Relaxed surfaces of ZrTi4N6 (Cmcm)

Miller indices refer to the conventional cell with roughly a = 3.0 Å, b = 9.8 Å, c = 15.1 Å. A slab's termination, or an adsorbate's site, needn't be the most stable one. Unless it was free, the lattice is the bulk crystal's, which may come from another functional.

A (130) slab (60 N, 40 Ti and 10 Zr atoms), relaxed in PBEsol:
110
Lattice="6.6024 0 0 0 15.0299 0 0 0 26.2016" pbc="T T F"
N 5.917 3.757 7.471
Zr 3.83 3.757 7.792
N 1.915 2.447 7.977
N 1.915 5.068 7.977
Ti 6.484 2.049 8.205
Ti 6.484 5.466 8.205
N 4.563 1.356 8.345
N 4.563 6.159 8.345
N 0.604 0.034 8.722
Ti 2.569 0.804 8.651
Ti 2.569 6.711 8.651
N 0.604 7.481 8.722
Ti 5.221 8.096 9.057
N 3.265 8.681 9.101
N 3.265 13.864 9.101
Ti 5.221 14.449 9.057
Ti 1.347 9.404 9.427
Ti 1.347 13.141 9.427
N 5.929 9.862 9.501
N 5.929 12.682 9.501
N 2.062 11.272 9.686
Zr 1.724 3.757 9.791
N 3.899 3.757 9.77
Zr 4.275 11.272 9.84
N 6.512 2.476 10.104
N 6.512 5.039 10.104
Ti 4.531 1.977 10.365
Ti 4.531 5.538 10.365
N 2.562 1.337 10.522
N 2.562 6.178 10.522
Ti 0.618 0.679 10.776
Ti 0.618 6.836 10.776
N 5.232 0.018 10.915
N 5.232 7.497 10.915
Ti 3.275 8.173 11.142
Ti 3.275 14.372 11.142
N 1.325 8.843 11.269
N 1.325 13.702 11.269
Ti 5.949 9.489 11.542
Ti 5.949 13.056 11.542
N 3.971 9.996 11.651
N 3.971 12.548 11.651
N 1.897 3.757 11.946
Zr 6.338 3.757 12.011
N 0.002 11.272 12.042
Zr 2.161 11.272 11.965
N 4.54 2.477 12.362
N 4.54 5.038 12.362
Ti 2.531 2.009 12.484
Ti 2.531 5.506 12.484
N 0.577 1.329 12.705
N 0.577 6.186 12.705
Ti 5.231 0.664 12.908
Ti 5.231 6.851 12.908
N 3.255 0 13.101
N 3.255 7.515 13.101
Ti 1.279 8.179 13.294
Ti 1.279 14.366 13.294
N 5.933 8.844 13.496
N 5.933 13.701 13.496
Ti 3.979 9.524 13.717
Ti 3.979 13.021 13.717
N 1.97 9.992 13.839
N 1.97 12.553 13.839
Zr 4.35 3.757 14.236
N 6.508 3.757 14.159
Zr 0.172 11.272 14.191
N 4.613 11.272 14.255
N 2.539 2.482 14.551
N 2.539 5.033 14.551
Ti 0.561 1.974 14.659
Ti 0.561 5.541 14.659
N 5.185 1.328 14.933
N 5.185 6.187 14.933
Ti 3.235 0.658 15.06
Ti 3.235 6.857 15.06
N 1.278 7.532 15.287
N 1.278 15.012 15.287
Ti 5.892 8.194 15.426
Ti 5.892 14.351 15.426
N 3.949 8.852 15.679
N 3.949 13.693 15.679
Ti 1.979 9.492 15.836
Ti 1.979 13.053 15.836
N 6.601 9.991 16.098
N 6.601 12.554 16.098
Zr 2.235 3.757 16.362
N 2.611 11.272 16.432
Zr 4.786 11.272 16.411
N 4.448 3.757 16.515
N 0.581 2.347 16.701
N 0.581 5.167 16.701
Ti 5.163 1.889 16.775
Ti 5.163 5.626 16.775
Ti 1.289 0.581 17.145
N 3.245 1.166 17.1
N 3.245 6.349 17.1
Ti 1.289 6.934 17.145
N 5.906 7.549 17.48
N 5.906 14.996 17.48
Ti 3.941 8.319 17.551
Ti 3.941 14.226 17.551
N 1.947 8.871 17.857
N 1.947 13.673 17.857
Ti 0.026 9.564 17.996
Ti 0.026 12.981 17.996
N 4.595 9.962 18.225
N 4.595 12.583 18.225
Zr 2.68 11.272 18.409
N 0.593 11.272 18.73

A (001) slab (24 N, 16 Ti and 4 Zr atoms), relaxed in PBEsol:
44
Lattice="2.9596 0 0 0 9.7743 0 0 0 30.0299" pbc="T T F"
N 1.48 6.751 7.487
Zr 0 8.054 7.978
N 1.48 9.551 8.683
N 0 4.497 8.847
Ti 1.48 5.688 9.06
Ti 0 0.92 9.524
N 0 7.158 9.924
N 1.48 2.232 10.062
Ti 0 3.602 10.483
Ti 1.48 8.499 10.621
N 1.48 4.891 11.225
N 0 0.015 11.304
Ti 0 6.229 11.847
Ti 1.48 1.342 11.995
N 1.48 7.522 12.522
N 0 2.65 12.585
Ti 0 8.822 13.206
Ti 1.48 3.898 13.289
N 0 5.303 13.659
N 1.48 0.404 13.755
Zr 0 1.505 15.049
N 1.48 3.087 15.026
Zr 1.48 6.392 14.981
N 0 7.974 15.004
N 0 5.291 16.274
N 1.48 0.416 16.371
Ti 0 8.785 16.741
Ti 1.48 3.935 16.824
N 1.48 7.537 17.445
N 0 2.635 17.508
Ti 0 6.229 18.034
Ti 1.48 1.342 18.183
N 1.48 4.902 18.726
N 0 0.004 18.805
Ti 0 3.612 19.408
Ti 1.48 8.489 19.547
N 0 7.119 19.968
N 1.48 2.271 20.106
Ti 1.48 5.807 20.506
Ti 0 0.801 20.97
N 1.48 9.384 21.183
N 0 4.663 21.347
Zr 1.48 3.167 22.052
N 0 1.864 22.543
